Relaxed surfaces of O3B6N4 (Fdd2)

Miller indices refer to the conventional cell with roughly a = 34.7 Å, b = 3.7 Å, c = 7.8 Å. A slab's termination, or an adsorbate's site, needn't be the most stable one. Unless it was free, the lattice is the bulk crystal's, which may come from another functional.

A (100) slab (24 B, 16 N and 12 O atoms), relaxed in r2SCAN:
52
Lattice="3.7426 0 0 0 7.7979 0 0 0 30.5614" pbc="T T F"
O 3.126 7.16 7.61
B 3.547 0.701 8.089
O 3.033 4.589 8.065
O 1.146 0.587 8.196
B 2.687 5.969 8.231
N 3.132 2.034 8.951
B 2.792 3.529 9.01
N 1.771 6.254 9.29
B 1.152 7.532 9.297
B 3.401 1.465 10.288
N 2.231 4.025 10.302
N 0.369 0.183 10.404
B 1.673 5.36 10.394
N 2.977 2.026 11.547
B 2.329 3.311 11.556
N 1.075 5.893 11.598
B 0.471 7.213 11.624
B 3.167 1.319 12.801
N 1.874 3.885 12.821
B 1.229 5.181 12.836
N 0.012 7.792 12.86
O 2.769 1.923 13.958
B 2.158 3.145 14.037
O 0.798 5.773 13.993
B 0.246 7.029 14.079
O 1.885 3.656 15.263
O 3.729 7.555 15.299
B 1.626 3.13 16.483
B 3.456 7.044 16.524
O 1.073 1.874 16.569
O 2.845 5.822 16.604
B 0.642 1.282 17.726
N 1.859 3.893 17.701
N 3.74 7.784 17.741
B 2.447 5.218 17.761
B 1.4 3.314 18.938
N 0.796 1.994 18.964
N 2.637 5.925 19.015
B 3.284 7.21 19.006
B 0.198 1.461 20.168
N 1.502 4.082 20.157
N 3.382 0.126 20.26
B 2.213 5.364 20.274
N 0.1 2.355 21.271
B 0.72 3.633 21.264
N 2.482 5.933 21.611
B 2.822 7.428 21.552
B 2.926 2.07 22.331
O 0.726 4.486 22.365
O 2.581 0.69 22.497
B 2.067 4.6 22.473
O 2.488 3.261 22.952

A (100) slab (12 B, 8 N and 6 O atoms), relaxed in r2SCAN with the first 11 atoms held:
26
Lattice="4.3248 0 0 -2.7054 3.3741 0 0 0 29.3348" pbc="T T F"
B -2.204 3.293 11.573
N -0.758 3.293 11.55
B -0.043 3.3 12.806
N 1.405 3.3 12.834
O -0.76 3.317 13.969
B -2.129 3.312 14.054
O -2.704 3.373 15.281
B -2.296 2.964 16.507
O -1.444 1.892 16.592
N -0.076 0.214 17.728
B -0.982 1.344 17.755
O -0.655 3.21 6.647
B 0.012 3.259 7.773
O 1.415 3.272 7.891
B -2.204 3.276 9.052
N -0.758 3.282 9.057
B -0.036 3.286 10.29
N 1.408 3.287 10.327
N -1.424 1.912 19.017
B -2.328 3.041 18.982
N -0.063 0.233 20.25
B -0.967 1.359 20.254
N -1.417 1.929 21.527
B -2.306 3.065 21.497
O -0.036 0.276 22.679
B -0.898 1.3 22.704

A (111) slab (48 B, 32 N and 24 O atoms), relaxed in r2SCAN with the first 45 atoms held:
104
Lattice="4.3248 0 0 0.8097 17.4631 0 0 0 26.3928" pbc="T T F"
B 1.929 9.702 10.825
O 3.298 9.787 10.828
B 1.762 7.227 10.935
N 1.138 10.916 10.955
B 4.015 10.943 10.958
B 1.854 12.17 11.084
N 3.3 12.192 11.086
N 1.138 13.416 11.205
B 4.016 13.439 11.207
B 1.852 14.667 11.319
N 3.301 14.694 11.322
O 1.136 15.826 11.414
B 4.091 15.91 11.428
N 2.629 2.13 11.508
O 3.517 17.137 11.485
N 2.634 4.632 11.746
B 3.114 0.855 12.011
O 2.614 7.038 11.993
B 3.083 3.332 12.181
B 3.076 5.828 12.427
O 3.967 0.836 13.086
N 3.987 3.245 13.307
N 3.982 5.746 13.554
B 0.104 1.941 13.744
B 4.435 4.438 13.983
O 4.06 8.161 14.004
B 4.634 9.376 14.184
O 1.679 9.461 14.187
B 4.467 6.901 14.293
B 2.395 10.617 14.316
N 3.844 10.59 14.314
B 4.559 11.844 14.442
N 1.681 11.866 14.444
B 2.397 13.113 14.566
N 3.843 13.09 14.563
B 4.558 14.341 14.677
N 1.681 14.368 14.681
O 3.841 15.5 14.773
B 2.472 15.584 14.786
O 1.897 16.811 14.844
N 1.01 1.804 14.866
N 1.015 4.306 15.105
B 1.495 0.529 15.37
O 0.995 6.712 15.351
B 1.463 3.006 15.539
N 2.704 3.869 6.648
N 2.717 6.395 7.119
B 3.375 2.938 7.228
B 3.152 5.082 7.303
O 2.891 8.838 7.31
B 3.478 10.042 7.469
O 0.523 10.133 7.497
B 1.241 11.288 7.58
N 2.689 11.267 7.578
B 3.254 7.566 7.653
B 3.405 12.518 7.684
N 4.851 12.545 7.687
B 1.243 13.787 7.8
N 2.689 13.77 7.8
B 3.403 15.015 7.917
N 4.851 15.047 7.924
O 2.687 16.177 8.032
B 1.32 16.253 8.031
O 4.269 0.033 8.086
N 4.229 2.455 8.202
N 4.173 4.963 8.447
B 0.387 1.18 8.659
O 4.148 7.389 8.722
B 0.36 3.701 8.861
B 0.311 6.171 9.088
O 1.252 1.158 9.725
N 1.277 3.576 9.968
N 1.254 6.078 10.215
B 1.716 2.27 10.381
B 1.723 4.778 10.625
O 1.35 8.491 10.669
B 1.468 5.505 15.787
O 2.385 0.476 16.393
N 2.385 2.923 16.653
B 2.866 1.591 16.985
N 2.381 5.442 16.966
B 2.791 4.089 17.39
O 2.63 7.934 17.469
B 2.864 6.619 17.712
B 3.163 9.192 17.713
O 4.529 9.317 17.734
N 2.378 10.42 17.916
B 0.926 10.475 17.924
N 3.82 1.442 17.998
B 3.097 11.686 18.134
N 4.547 11.73 18.142
N 2.39 12.94 18.365
B 0.941 12.98 18.376
N 3.622 3.863 18.641
B 3.108 14.185 18.601
N 4.559 14.246 18.636
O 2.397 15.34 18.812
O 3.645 6.309 18.861
B 1.035 15.459 18.895
B 4.003 2.484 18.958
B 4.156 0.586 19.125
B 3.951 5.084 19.253
O 4.907 16.711 19.281
O 0.122 1.674 20.036

A (011) slab (84 B, 56 N and 42 O atoms), relaxed in r2SCAN with the first 78 atoms held:
182
Lattice="4.3248 0 0 0 34.7628 0 0 0 25.5469" pbc="T T F"
B 1.119 27.299 10.24
O 2.488 27.384 10.235
O 0.326 33.451 10.235
B 3.282 33.536 10.24
N 0.328 28.519 10.253
B 3.205 28.547 10.252
B 1.044 29.78 10.26
N 2.491 29.803 10.259
N 0.328 31.032 10.259
B 3.207 31.055 10.26
B 1.043 32.288 10.252
N 2.491 32.316 10.253
B 3.083 3.708 10.518
B 3.076 6.216 10.522
B 0.913 19.856 10.522
B 0.92 22.364 10.518
B 3.114 1.227 10.589
B 0.952 24.845 10.589
N 3.987 3.731 11.647
N 1.824 22.341 11.647
O 3.967 1.312 11.66
N 3.982 6.244 11.651
N 1.82 19.828 11.651
O 1.804 24.76 11.66
O 4.06 8.691 11.866
B 0.309 9.917 11.927
O 1.679 10.002 11.922
N 3.844 11.138 11.94
B 2.395 11.165 11.939
B 0.235 12.399 11.947
N 1.681 12.421 11.946
B 2.397 13.673 11.947
N 3.843 13.651 11.946
B 0.233 14.907 11.939
N 1.681 14.934 11.94
O 3.841 16.07 11.922
B 2.472 16.155 11.927
O 1.897 17.381 11.866
B 0.104 2.475 12.209
B 0.11 4.983 12.205
B 2.273 21.089 12.205
B 2.266 23.598 12.209
B 0.142 7.464 12.276
B 2.305 18.608 12.276
N 1.01 2.447 13.338
N 1.015 4.96 13.334
O 0.995 7.379 13.347
O 3.157 18.693 13.347
N 3.177 21.112 13.334
N 3.172 23.625 13.338
O 1.088 0 13.553
O 3.25 26.072 13.553
B 3.825 27.299 13.615
O 0.869 27.384 13.609
B 1.586 28.547 13.626
N 3.034 28.519 13.627
N 0.871 29.803 13.633
B 3.75 29.78 13.634
N 3.034 31.032 13.633
B 1.587 31.055 13.634
N 0.871 32.316 13.627
B 3.748 32.288 13.626
B 1.662 33.536 13.615
O 3.031 33.451 13.609
B 1.463 3.708 13.892
B 1.456 6.216 13.896
B 3.619 19.856 13.896
B 3.626 22.364 13.892
B 1.495 1.227 13.963
B 3.657 24.845 13.963
O 2.347 1.312 15.034
N 2.367 3.731 15.021
N 2.363 6.244 15.025
N 0.2 19.828 15.025
N 0.205 22.341 15.021
O 0.185 24.76 15.034
O 2.44 8.691 15.24
O 0.278 17.381 15.24
N 4.047 2.449 6.676
N 1.885 23.623 6.676
O 4.192 0.001 6.843
O 2.03 26.071 6.843
B 2.609 27.293 6.883
O 3.978 27.384 6.896
B 0.37 28.545 6.873
N 1.819 28.518 6.88
B 2.534 29.779 6.863
N 3.98 29.803 6.865
N 1.818 31.032 6.865
B 0.371 31.056 6.863
B 2.533 32.29 6.873
N 3.981 32.317 6.88
B 0.446 33.542 6.883
O 1.816 33.451 6.896
B 0.264 1.245 7.239
B 2.427 24.828 7.239
B 0.375 3.354 7.33
B 2.538 22.718 7.33
O 1.187 1.293 8.325
N 1.246 3.735 8.328
N 3.409 22.337 8.328
O 3.35 24.779 8.325
N 1.145 6.248 8.498
O 1.296 8.696 8.517
B 3.966 11.164 8.548
B 1.804 12.398 8.536
N 3.251 12.421 8.539
N 1.089 13.651 8.539
B 3.967 13.674 8.536
B 1.804 14.908 8.548
O 3.458 17.376 8.517
N 3.308 19.824 8.498
B 1.879 9.914 8.558
O 3.249 10.003 8.578
N 1.089 11.139 8.554
N 3.252 14.933 8.554
O 1.086 16.069 8.578
B 4.041 16.159 8.558
B 1.705 2.434 8.852
B 1.656 5.018 8.88
B 3.818 21.054 8.88
B 3.867 23.638 8.852
B 1.676 7.459 8.955
B 3.838 18.613 8.955
N 2.625 2.438 9.98
N 2.626 4.952 9.99
O 2.572 7.387 10.039
O 0.409 18.685 10.039
N 0.464 21.12 9.99
N 0.462 23.634 9.98
O 0.537 26.078 10.209
O 2.699 34.757 10.209
B 3.012 9.933 15.276
O 0.053 10.002 15.284
N 2.218 11.14 15.299
B 0.771 11.169 15.294
N 0.056 12.421 15.316
B 2.936 12.401 15.306
B 0.773 13.671 15.306
N 2.219 13.651 15.316
N 0.056 14.933 15.299
B 2.933 14.904 15.294
B 0.85 16.139 15.276
O 2.215 16.07 15.284
B 2.819 4.976 15.547
B 0.657 21.096 15.547
B 2.82 2.474 15.564
B 2.845 7.478 15.601
B 0.683 18.594 15.601
B 0.658 23.598 15.564
N 3.748 2.438 16.702
N 3.777 4.944 16.659
O 3.778 7.394 16.681
O 1.616 18.678 16.681
N 1.614 21.128 16.659
N 1.586 23.634 16.702
O 1.638 26.1 16.882
B 2.223 27.329 16.938
B 0.06 33.505 16.938
O 3.801 34.735 16.882
O 3.589 27.388 16.952
N 1.429 28.531 16.971
B 4.307 28.553 16.968
B 2.147 29.787 16.985
N 3.592 29.802 16.996
N 1.429 31.033 16.996
B 4.31 31.048 16.985
B 2.145 32.282 16.968
N 3.591 32.304 16.971
O 1.426 33.447 16.952
B 4.157 6.209 17.075
B 1.995 19.863 17.075
B 4.204 1.184 17.258
B 4.247 3.717 17.27
B 2.085 22.355 17.27
B 2.042 24.888 17.258
O 0.791 1.254 18.384
N 0.847 3.801 18.379
N 3.009 22.271 18.379
O 2.953 24.819 18.384
B 0.983 2.529 18.577
B 3.145 23.544 18.577

A (311) slab (48 B, 32 N and 24 O atoms), relaxed in r2SCAN with the first 39 atoms held:
104
Lattice="4.3248 0 0 -1.8957 18.1033 0 0 0 26.0646" pbc="T T F"
O 1.261 0.845 10.809
O -0.091 7.142 10.885
B -0.851 12.353 10.944
N 0.595 12.375 10.949
B 0.37 5.872 11.087
B 1.311 13.577 11.3
N 2.757 13.555 11.293
N 1.281 3.171 11.472
B -0.853 14.763 11.638
N 0.595 14.79 11.646
B 1.723 1.808 11.66
O -1.57 15.885 11.946
B 1.386 15.965 11.975
N 1.277 5.583 12.179
O 0.811 17.16 12.259
B 1.73 4.217 12.358
N 2.629 1.466 12.737
B 3.114 0.12 12.996
B 1.762 6.58 13.12
O 1.354 7.872 13.069
N 2.634 3.88 13.436
B 1.929 9.033 13.471
O 3.298 9.116 13.49
B 3.083 2.522 13.622
B -0.31 10.228 13.831
N 1.138 10.201 13.824
O 2.071 18.005 14.048
O 2.614 6.199 14.125
N -1.025 11.432 14.189
B 1.854 11.41 14.183
B 3.076 4.929 14.326
B -0.308 12.634 14.54
N 1.138 12.612 14.533
N 3.987 2.228 14.712
B 0.104 0.865 14.9
N -1.024 13.846 14.885
B 1.852 13.82 14.877
O 1.136 14.941 15.186
B -0.234 15.022 15.215
O 0.278 9.887 6.58
O 2.21 11.188 6.709
B 0.855 11.19 6.753
B 0.975 8.916 7.028
N 0.054 12.304 7.012
B 2.935 12.333 7.052
N 1.218 5.678 7.153
B 0.789 13.516 7.428
N 2.232 13.495 7.433
O 1.704 8.028 7.462
B 1.73 4.599 7.71
N 0.082 14.656 7.844
B 1.903 6.639 7.894
B -1.363 14.69 7.876
B 0.814 15.831 8.339
N 2.258 15.837 8.312
O 1.906 1.67 8.63
N 2.588 3.998 8.553
B -1.268 17.028 8.702
O 0.102 16.858 8.809
O 0.072 0.097 8.887
B 2.861 2.544 8.934
N 2.815 6.485 8.997
B 3.216 5.097 9.284
B 0.757 1.21 9.503
N -0.219 2.402 9.617
O 3 8.812 9.737
B 3.367 7.498 9.89
B -0.775 9.993 10.149
O 0.594 10.109 10.075
N -0.154 4.813 10.285
B 0.29 3.428 10.448
N 2.758 11.146 10.534
B 1.309 11.195 10.535
N -0.31 4.653 15.399
O -0.825 16.203 15.487
B 0.124 3.277 15.596
N 0.992 0.508 15.983
O -0.054 6.984 16.177
B -0.444 17.267 16.244
B 0.251 5.656 16.299
B 0.531 8.113 16.629
O 1.902 8.221 16.63
N 1.024 2.935 16.677
B 1.431 1.565 16.859
N -0.253 9.272 17.06
B 2.623 9.288 17.072
O 1.102 5.292 17.303
O 0.356 17.013 17.322
B 0.465 10.433 17.531
N 1.912 10.464 17.543
B 1.513 4.01 17.588
N 2.335 1.218 17.988
N -0.248 11.603 18.011
B 2.631 11.611 18.021
B 0.84 17.944 18.228
B 0.468 12.746 18.506
N 1.917 12.782 18.529
B 2.554 2.44 18.587
N 2.398 3.718 18.674
O -0.246 13.825 18.977
B 2.719 13.867 19.029
N 1.682 17.494 19.269
B 1.942 16.243 19.438
O 2.182 14.987 19.645
